Relaxed structures: Pm-3m YPt3(110) on I4/mcm Cr5B3(101)

4 cells of YPt3(110) on 3 of Cr5B3(101), with [1-1-2] along [1-3-1]; the film is strained by −0.9% and −2.9% in the plane and +1.8% along its normal. The learned potential PET-MAD placed the film on the substrate, for up to three pairs of terminations. DFT then relaxed up to 6 Å on each side of the interface, with the rest of the substrate held and the rest of the film rigid, and the same atoms of each slab alone.

The interface (45 B, 75 Cr, 48 Pt and 16 Y atoms), relaxed in r2SCAN+rVV10:
184
Lattice="8.1065 5.6114 0 -8.1065 5.6114 0 0 0 36" pbc="T T F"
Cr 1 1.423 6.53
Cr -1.702 7.034 6.53
Cr 3.702 7.034 6.53
B -2.696 2.552 6.869
B 2.708 2.552 6.869
B 0.006 8.163 6.869
Cr -4.35 3.882 7.125
Cr 1.055 3.882 7.125
Cr -1.648 9.494 7.125
B -3.306 5.748 7.248
B 2.098 5.748 7.248
B 7.502 5.748 7.248
Cr -1.808 4.319 7.745
Cr 3.596 4.319 7.745
Cr -5.401 6.105 7.713
Cr 0.003 6.105 7.713
Cr 5.408 6.105 7.713
Cr 0.894 9.931 7.745
Cr -0.9 2.149 7.98
Cr -3.603 7.761 7.98
Cr 1.802 7.761 7.98
B 0.652 0.722 8.411
B -2.05 6.333 8.411
B 3.354 6.333 8.411
Cr -3.665 2.607 8.789
Cr 1.739 2.607 8.789
Cr -0.963 8.218 8.789
B -5.428 3.925 9.02
B -0.024 3.925 9.02
B 5.381 3.925 9.02
Cr -3.621 5.234 9.355
Cr 1.784 5.234 9.355
Cr 7.188 5.234 9.355
B -4.777 7.018 9.639
B 0.628 7.018 9.639
B 6.032 7.018 9.639
Cr -6.327 5.626 10.072
Cr -0.923 5.626 10.072
Cr 4.481 5.625 10.072
Cr -0.008 1.718 10.223
Cr -2.711 7.329 10.223
Cr 2.694 7.329 10.223
Cr -1.781 3.427 10.336
Cr 3.623 3.427 10.336
Cr 0.921 9.038 10.336
B 2.063 2.018 10.785
B -0.639 7.629 10.785
B 4.766 7.629 10.785
Cr -4.482 3.845 11.081
Cr 0.922 3.845 11.081
Cr -1.78 9.456 11.081
B -2.696 5.173 11.388
B 2.708 5.173 11.388
B 0.006 10.785 11.388
Cr -4.478 6.504 11.713
Cr 0.926 6.504 11.713
Cr 6.331 6.504 11.713
B -0.638 2.702 12.017
B -3.34 8.313 12.017
B 2.064 8.313 12.017
Cr 0.926 1.302 12.457
Cr -1.776 6.913 12.457
Cr 3.629 6.913 12.457
Cr -2.702 3.009 12.576
Cr 2.702 3.009 12.576
Cr 0 8.62 12.576
Cr -6.329 4.716 12.707
Cr -0.926 4.715 12.707
Cr 4.484 4.721 12.703
B -4.769 3.317 13.134
B 0.637 3.321 13.141
B -2.07 8.931 13.14
Cr -3.628 5.115 13.446
Cr 1.775 5.117 13.45
Cr 7.193 5.112 13.46
B -5.397 6.466 13.763
B -0.005 6.464 13.758
B 5.427 6.454 13.775
Cr -0.908 2.188 14.084
Cr -3.632 7.796 14.071
Cr 1.774 7.796 14.063
B -2.055 3.994 14.392
B 3.344 4.011 14.395
B 0.645 9.586 14.412
Cr -3.604 2.592 14.792
Cr 1.793 2.605 14.813
Cr -0.936 8.195 14.802
Cr -5.398 4.302 14.951
Cr 0.006 4.323 14.969
Cr 5.411 4.32 14.972
Cr -7.165 5.997 15.054
Cr -1.782 5.999 15.054
Cr 3.643 6.024 15.066
B -3.314 4.613 15.529
B 2.104 4.651 15.541
B -0.592 10.192 15.546
Cr -4.482 6.391 15.84
Cr 0.907 6.424 15.823
Cr 6.391 6.385 15.853
B 0.021 2.191 16.097
B -2.77 7.774 16.07
B 2.721 7.776 16.057
Cr -1.784 3.475 16.43
Cr 3.632 3.514 16.405
Cr 0.924 9.038 16.463
B -6.068 5.245 16.838
B 4.757 5.305 16.828
B -0.669 5.282 16.866
Cr -4.486 3.836 17.09
Cr 0.984 3.954 17.147
Cr -1.799 9.44 17.123
Cr 0.093 0.155 17.225
Cr 1.813 1.761 17.22
Cr -1.074 7.287 17.216
Cr 4.653 7.379 17.175
Cr 2.612 5.954 17.294
Cr -2.744 5.651 17.353
B -4.901 5.936 17.934
B 0.656 6.225 17.945
B 6.122 5.801 18.067
Pt -0.98 2.102 18.451
Pt -3.848 7.717 18.527
Pt 4.255 4.851 18.884
Pt -0.53 4.753 19.044
Pt 3.68 7.719 19.325
Pt -0.376 10.278 19.285
Pt 1.962 3.376 19.391
Pt -4.257 4.717 19.416
Pt -0.155 7.677 19.361
Y -6.378 6.387 20.416
Y 1.781 6.057 20.543
Pt -2.255 3.423 20.66
Y -2.311 6.282 20.692
Y 5.836 6.289 20.733
Pt -2.355 9.009 20.652
Pt 1.731 9.097 20.711
Pt -0.283 4.81 22.046
Pt -0.239 2.068 22.087
Pt 3.785 4.8 22.052
Pt -4.353 4.877 22.126
Pt -0.247 7.613 22.127
Pt 3.741 7.614 22.118
Pt -4.372 7.675 22.056
Pt -0.251 10.479 22.093
Y 1.756 3.435 23.547
Pt 1.748 6.206 23.508
Pt -6.356 6.259 23.482
Y -2.306 3.429 23.58
Pt -2.306 6.238 23.577
Pt 5.808 6.232 23.587
Y -2.303 9.036 23.575
Y 1.747 9.046 23.604
Pt -0.276 2.03 25.029
Pt -4.329 4.821 25.03
Pt -0.275 4.821 25.03
Pt 3.778 4.821 25.03
Pt -4.329 7.642 25.029
Pt -0.276 7.642 25.029
Pt 3.777 7.642 25.029
Pt -0.275 10.433 25.03
Y -6.357 6.234 26.463
Y -2.304 6.234 26.463
Y 1.75 6.234 26.463
Y 5.803 6.234 26.463
Pt -2.302 3.43 26.581
Pt 1.751 3.43 26.581
Pt -2.302 9.041 26.581
Pt 1.751 9.041 26.581
Pt -0.276 2.044 28.076
Pt -4.33 4.809 28.076
Pt -0.277 4.809 28.076
Pt 3.776 4.809 28.076
Pt -4.33 7.655 28.076
Pt -0.276 7.655 28.076
Pt 3.777 7.655 28.076
Pt -0.277 10.421 28.076
Pt -6.354 6.23 29.242
Pt -2.301 6.23 29.242
Pt 1.753 6.23 29.242
Pt 5.806 6.23 29.242
Y -2.308 3.429 29.493
Y 1.745 3.429 29.493
Y -2.308 9.04 29.493
Y 1.745 9.04 29.493

The strained slab of Pm-3m YPt3(110) alone (48 Pt and 16 Y atoms), relaxed in r2SCAN+rVV10:
64
Lattice="8.1065 5.6114 0 -8.1065 5.6114 0 0 0 24" pbc="T T F"
Pt -0.271 2.091 6.924
Pt -4.324 4.813 6.923
Pt -0.271 4.813 6.923
Pt 3.783 4.813 6.923
Pt -4.324 7.702 6.924
Pt -0.271 7.702 6.924
Pt 3.783 7.702 6.923
Pt -0.27 10.425 6.923
Y -6.35 6.257 8.166
Y -2.297 6.257 8.167
Y 1.756 6.257 8.166
Y 5.809 6.257 8.166
Pt -2.297 3.452 8.289
Pt 1.756 3.452 8.289
Pt -2.297 9.063 8.289
Pt 1.756 9.063 8.289
Pt -0.27 2.047 9.729
Pt -4.324 4.856 9.73
Pt -0.27 4.856 9.73
Pt 3.783 4.856 9.729
Pt -4.324 7.658 9.729
Pt -0.27 7.658 9.729
Pt 3.783 7.658 9.729
Pt -0.27 10.468 9.73
Pt -6.35 6.256 11.141
Pt -2.297 6.256 11.141
Pt 1.756 6.256 11.141
Pt 5.81 6.256 11.141
Y -2.297 3.451 11.197
Y 1.756 3.451 11.197
Y -2.297 9.062 11.197
Y 1.756 9.062 11.197
Pt -0.27 2.055 12.628
Pt -4.323 4.846 12.63
Pt -0.27 4.846 12.63
Pt 3.784 4.846 12.63
Pt -4.324 7.667 12.628
Pt -0.27 7.667 12.628
Pt 3.783 7.667 12.628
Pt -0.27 10.457 12.63
Y -6.351 6.259 14.063
Y -2.298 6.259 14.063
Y 1.756 6.259 14.063
Y 5.809 6.259 14.063
Pt -2.296 3.455 14.181
Pt 1.757 3.454 14.181
Pt -2.296 9.066 14.181
Pt 1.757 9.066 14.181
Pt -0.271 2.068 15.675
Pt -4.324 4.834 15.675
Pt -0.271 4.834 15.675
Pt 3.782 4.834 15.675
Pt -4.324 7.68 15.675
Pt -0.271 7.68 15.675
Pt 3.783 7.68 15.675
Pt -0.271 10.445 15.675
Pt -6.348 6.255 16.841
Pt -2.295 6.255 16.841
Pt 1.758 6.255 16.841
Pt 5.812 6.255 16.841
Y -2.303 3.454 17.092
Y 1.751 3.454 17.092
Y -2.303 9.065 17.092
Y 1.751 9.065 17.092

The interface (45 B, 75 Cr, 48 Pt and 16 Y atoms), relaxed in r2SCAN+rVV10:
184
Lattice="8.1065 5.6114 0 -8.1065 5.6114 0 0 0 35.84" pbc="T T F"
B -2.597 2.636 6.511
B 2.807 2.636 6.511
B 0.105 8.248 6.511
Cr -4.307 3.908 6.675
Cr 1.097 3.908 6.675
Cr -1.605 9.519 6.675
B -3.322 5.729 6.853
B 2.083 5.729 6.853
B 7.487 5.729 6.853
Cr -5.345 6.052 7.323
Cr 0.06 6.052 7.323
Cr 5.464 6.052 7.323
Cr -1.805 4.357 7.358
Cr 3.599 4.357 7.358
Cr 0.897 9.968 7.358
Cr -0.966 2.131 7.614
Cr -3.668 7.743 7.614
Cr 1.736 7.743 7.614
B 0.666 0.782 7.782
B -2.036 6.394 7.782
B 3.368 6.394 7.782
Cr -3.649 2.588 8.298
Cr 1.755 2.588 8.298
Cr -0.947 8.199 8.298
B -5.418 3.92 8.568
B -0.014 3.92 8.568
B 5.39 3.92 8.568
Cr -3.623 5.237 8.926
Cr 1.781 5.237 8.926
Cr 7.186 5.237 8.926
B -4.783 7.01 9.212
B 0.621 7.01 9.212
B 6.026 7.01 9.212
Cr -6.352 5.637 9.609
Cr -0.948 5.637 9.609
Cr 4.457 5.637 9.609
Cr 0.003 1.706 9.759
Cr -2.699 7.317 9.759
Cr 2.705 7.317 9.759
Cr -1.782 3.433 9.89
Cr 3.623 3.433 9.89
Cr 0.921 9.044 9.89
B 2.062 2.021 10.329
B -0.641 7.632 10.329
B 4.764 7.632 10.329
Cr -4.482 3.844 10.623
Cr 0.922 3.844 10.623
Cr -1.78 9.456 10.623
B -2.697 5.176 10.942
B 2.707 5.176 10.942
B 0.005 10.787 10.942
Cr -4.48 6.507 11.268
Cr 0.924 6.507 11.268
Cr 6.328 6.507 11.268
B -0.638 2.702 11.566
B -3.34 8.313 11.566
B 2.064 8.313 11.566
Cr 0.926 1.302 12.006
Cr -1.776 6.913 12.006
Cr 3.629 6.913 12.006
Cr -2.702 3.009 12.125
Cr 2.702 3.009 12.125
Cr 0 8.62 12.125
Cr -6.331 4.716 12.244
Cr -0.926 4.716 12.244
Cr 4.478 4.716 12.244
B -4.769 3.312 12.681
B 0.628 3.32 12.678
B -2.064 8.921 12.694
Cr -3.624 5.121 12.985
Cr 1.773 5.127 12.991
Cr 7.175 5.107 13.004
B -5.404 6.466 13.311
B 0.004 6.463 13.342
B 5.409 6.459 13.329
Cr -0.937 2.184 13.615
Cr -3.627 7.804 13.635
Cr 1.79 7.784 13.638
B 3.334 4.008 13.944
B 0.636 9.589 13.938
B -2.066 3.999 13.95
Cr 1.764 2.606 14.318
Cr -3.627 2.612 14.37
Cr -0.931 8.197 14.389
Cr -5.402 4.336 14.461
Cr 5.406 4.322 14.502
Cr -0.017 4.354 14.47
Cr -7.182 5.995 14.606
Cr -1.775 6.012 14.65
Cr 3.639 6.014 14.626
B -3.319 4.649 15.048
B 2.081 4.651 15.059
B -0.596 10.214 15.083
Cr -4.504 6.413 15.361
Cr 0.907 6.403 15.443
Cr 6.323 6.362 15.399
B -0.049 2.088 15.62
B -2.729 7.729 15.735
B 2.737 7.741 15.717
Cr 0.991 9.05 15.94
Cr -1.803 3.447 16.005
Cr 3.588 3.463 15.984
B -6.086 5.267 16.326
B -0.724 5.222 16.448
B 4.706 5.229 16.43
Cr 0.843 3.842 16.473
Cr -4.467 3.966 16.626
Cr -1.763 9.474 16.648
Cr 1.805 1.768 16.737
Cr 4.631 7.297 16.845
Cr -2.779 5.71 16.928
Cr 2.648 5.771 16.938
Cr -8.098 5.614 16.964
Cr -0.901 7.237 16.962
B 0.548 5.559 17.547
B 5.999 5.718 17.539
B -4.962 5.875 17.508
Cr -0.792 1.945 17.682
Cr -4.018 7.79 17.662
Cr 2.768 8.118 17.966
Pt 0.319 9.027 18.349
Pt -2.762 3.603 18.582
Pt 1.631 3.645 18.774
Pt -6.589 6.544 19.027
Pt 1.297 6.568 19.133
Pt -2.458 9.249 19.089
Pt -2.452 6.568 19.198
Pt 5.471 6.636 19.285
Pt -0.481 2.259 20.34
Y -4.641 5.017 20.312
Y -0.589 4.952 20.407
Y 3.472 5.051 20.431
Pt -4.574 7.89 20.413
Pt 3.385 7.885 20.432
Y -0.499 10.7 20.512
Pt -0.569 7.853 20.636
Pt -2.617 3.598 21.85
Pt 1.473 3.627 21.881
Pt -6.586 6.443 21.892
Pt 1.44 6.431 21.942
Pt -2.608 6.389 21.959
Pt 5.509 6.431 21.982
Pt 1.48 9.246 21.951
Pt -2.594 9.26 21.956
Pt -4.615 5.029 23.346
Y -0.556 2.237 23.405
Pt -0.569 5.019 23.361
Pt 3.47 5.038 23.37
Y -4.616 7.844 23.428
Y 3.488 7.848 23.446
Pt -0.545 10.655 23.395
Y -0.572 7.842 23.47
Pt -2.59 3.631 24.874
Pt 1.463 3.631 24.874
Pt -6.644 6.452 24.873
Pt -2.591 6.452 24.873
Pt 1.462 6.452 24.873
Pt 5.515 6.452 24.873
Pt -2.59 9.242 24.874
Pt 1.463 9.242 24.874
Y -4.618 5.044 26.307
Y -0.565 5.044 26.307
Y 3.488 5.044 26.307
Y -0.565 10.655 26.307
Pt -0.564 2.24 26.425
Pt -4.617 7.851 26.425
Pt -0.564 7.851 26.425
Pt 3.49 7.851 26.425
Pt -2.592 3.619 27.92
Pt 1.461 3.619 27.92
Pt -6.644 6.465 27.92
Pt -2.591 6.465 27.92
Pt 1.462 6.465 27.92
Pt 5.515 6.465 27.92
Pt -2.592 9.23 27.92
Pt 1.461 9.23 27.92
Pt -4.615 5.04 29.085
Pt -0.562 5.04 29.085
Pt 3.491 5.04 29.085
Pt -0.562 10.652 29.085
Y -0.57 2.239 29.337
Y -4.623 7.85 29.337
Y -0.57 7.85 29.337
Y 3.483 7.85 29.337

The interface (45 B, 75 Cr, 48 Pt and 16 Y atoms), relaxed in r2SCAN+rVV10:
184
Lattice="8.1065 5.6114 0 -8.1065 5.6114 0 0 0 35.84" pbc="T T F"
Cr -3.66 2.648 6.506
Cr 1.744 2.648 6.506
Cr -0.958 8.259 6.506
B -4.759 4.439 6.597
B 0.645 4.439 6.597
B 6.05 4.439 6.597
Cr -0.822 2.998 7.208
Cr -2.75 4.586 7.204
Cr 2.654 4.586 7.204
Cr -3.524 8.609 7.208
Cr 1.88 8.609 7.208
Cr -0.048 10.197 7.204
Cr -4.45 6.455 7.388
Cr 0.954 6.455 7.388
Cr 6.358 6.455 7.388
B -6.081 5.104 7.48
B -0.676 5.104 7.48
B 4.728 5.104 7.48
Cr 0.922 1.318 8.017
Cr -1.78 6.929 8.017
Cr 3.624 6.929 8.017
B -2.674 2.587 8.387
B 2.731 2.587 8.387
B 0.028 8.198 8.387
Cr -4.482 3.935 8.694
Cr 0.922 3.935 8.694
Cr -1.78 9.547 8.694
B -3.316 5.728 8.964
B 2.088 5.728 8.964
B 7.492 5.728 8.964
Cr -1.744 4.347 9.374
Cr 3.66 4.347 9.374
Cr 0.958 9.958 9.374
Cr -5.4 6.028 9.487
Cr 0.004 6.028 9.487
Cr 5.409 6.028 9.487
Cr -0.914 2.138 9.662
Cr -3.616 7.749 9.662
Cr 1.789 7.749 9.662
B 0.648 0.727 10.07
B -2.054 6.338 10.07
B 3.35 6.338 10.07
Cr -3.626 2.539 10.387
Cr 1.778 2.539 10.387
Cr -0.924 8.151 10.387
B -5.403 3.88 10.707
B 0.001 3.88 10.707
B 5.405 3.88 10.707
Cr -3.623 5.211 11.023
Cr 1.782 5.211 11.023
Cr 7.186 5.211 11.023
B -4.766 7.012 11.324
B 0.638 7.012 11.324
B 6.042 7.012 11.324
Cr -6.331 5.612 11.764
Cr -0.926 5.612 11.764
Cr 4.478 5.612 11.764
Cr 0 1.708 11.883
Cr -2.702 7.319 11.883
Cr 2.702 7.319 11.883
Cr -1.776 3.415 12.002
Cr 3.629 3.415 12.002
Cr 0.926 9.027 12.002
B 2.064 2.015 12.442
B -0.638 7.626 12.442
B 4.766 7.626 12.442
Cr -1.766 9.434 12.749
Cr -4.48 3.819 12.758
Cr 0.93 3.824 12.757
B -2.704 5.163 13.067
B 2.707 5.164 13.078
B 0.016 10.77 13.072
Cr -4.489 6.494 13.38
Cr 0.928 6.491 13.394
Cr 6.328 6.487 13.388
B -0.638 2.7 13.673
B -3.334 8.308 13.67
B 2.073 8.3 13.703
Cr 0.918 1.302 14.123
Cr -1.773 6.904 14.13
Cr 3.633 6.902 14.152
Cr -2.711 3.01 14.252
Cr 2.703 3.024 14.253
Cr 0.019 8.613 14.263
Cr -6.326 4.689 14.408
Cr -0.943 4.7 14.372
Cr 4.471 4.689 14.393
B -4.785 3.33 14.847
B 0.622 3.325 14.811
B -2.065 8.929 14.791
Cr -3.64 5.103 15.104
Cr 1.8 5.085 15.144
Cr 7.234 5.093 15.121
B -5.438 6.44 15.404
B -0.021 6.409 15.44
B 5.403 6.417 15.44
Cr -0.955 2.181 15.708
Cr -3.656 7.754 15.684
Cr 1.806 7.74 15.761
B -2.057 3.973 16.125
B 3.381 3.921 16.237
B 0.692 9.556 16.163
Cr -3.664 2.58 16.444
Cr 1.75 2.562 16.383
Cr -0.933 8.199 16.397
Cr -0.026 4.328 16.648
Cr 5.483 4.324 16.615
Cr -7.205 6.008 16.681
Cr -1.85 6.03 16.735
Cr -5.396 4.189 16.826
Cr 3.642 5.949 16.766
B -3.338 4.61 17.113
B 2.123 4.527 17.266
Cr 1.029 6.314 17.35
B -0.576 10.159 17.252
Cr 6.414 6.331 17.392
Cr -4.528 6.38 17.38
B -0.108 2.274 17.538
B -2.752 7.979 17.506
B 2.764 7.69 17.785
Pt 4.776 7.325 18.945
Pt 0.836 10.059 18.861
Pt 0.914 4.159 19.011
Pt 4.95 4.349 19.033
Pt 0.979 1.546 19.057
Pt -3.266 4.375 19.097
Pt 0.863 7.545 19.235
Pt -3.181 7.232 19.288
Y 2.864 5.75 20.345
Pt -1.209 2.93 20.409
Y -1.088 5.727 20.4
Y 6.917 5.763 20.481
Pt 2.91 2.934 20.551
Y -5.222 5.723 20.583
Pt -1.183 8.583 20.573
Pt 2.908 8.59 20.573
Pt 0.85 1.533 21.933
Pt 0.877 4.335 21.909
Pt 4.894 7.143 21.919
Pt -3.157 4.343 21.968
Pt 4.888 4.359 21.952
Pt -3.165 7.125 22.021
Pt 0.871 7.146 21.991
Pt 0.842 9.964 21.958
Y -1.161 2.932 23.414
Y 2.885 2.939 23.45
Pt -5.221 5.743 23.442
Pt -1.14 5.732 23.385
Pt 2.886 5.742 23.37
Pt 6.931 5.748 23.397
Y -1.166 8.557 23.466
Y 2.901 8.553 23.461
Pt 0.865 1.544 24.894
Pt -3.188 4.335 24.896
Pt 0.866 4.335 24.896
Pt 4.919 4.335 24.896
Pt -3.188 7.156 24.894
Pt 0.865 7.156 24.894
Pt 4.918 7.156 24.894
Pt 0.866 9.946 24.896
Y -5.216 5.748 26.329
Y -1.162 5.748 26.329
Y 2.891 5.748 26.329
Y 6.944 5.748 26.329
Pt -1.161 2.944 26.447
Pt 2.892 2.944 26.447
Pt -1.161 8.555 26.447
Pt 2.892 8.555 26.447
Pt 0.865 1.557 27.941
Pt -3.189 4.323 27.942
Pt 0.864 4.323 27.942
Pt 4.917 4.323 27.942
Pt -3.189 7.169 27.941
Pt 0.865 7.169 27.941
Pt 4.918 7.169 27.941
Pt 0.864 9.934 27.942
Pt -5.213 5.744 29.107
Pt -1.159 5.744 29.107
Pt 2.894 5.744 29.107
Pt 6.947 5.744 29.107
Y -1.167 2.943 29.359
Y 2.886 2.943 29.359
Y -1.167 8.554 29.359
Y 2.886 8.554 29.359
